Relaxed crystal structures

Ag2SnF7 (C2/c), relaxed in r2SCAN+rVV10:
{"group": "C2/c", "cell": {"a": 11.716, "b": 6.439, "c": 8.368, "beta": 124.22}, "sites": [["Ag", "8f", 0.1944, 0.0704, 0.2936], ["Sn", "4e", 0, 0.6368, 0.25], ["F", "4e", 0, 0.9762, 0.25], ["F", "8f", 0.1472, 0.2924, 0.0222], ["F", "8f", 0.1318, 0.3952, 0.3303], ["F", "8f", 0.1134, 0.2778, 0.6447]]}

Ag2SnF7 (C2/c), relaxed in r2SCAN+rVV10:
{"group": "C2/c", "cell": {"a": 12.922, "b": 8.426, "c": 7.65, "beta": 126.34}, "sites": [["Ag", "4a", 0, 0, 0], ["Ag", "4b", 0, 0.5, 0], ["Sn", "4c", 0.25, 0.25, 0], ["F", "4e", 0, 0.0818, 0.25], ["F", "8f", 0.0957, 0.2427, 0.9962], ["F", "8f", 0.1611, 0.1542, 0.7098], ["F", "8f", 0.1839, 0.4575, -0.1449]]}
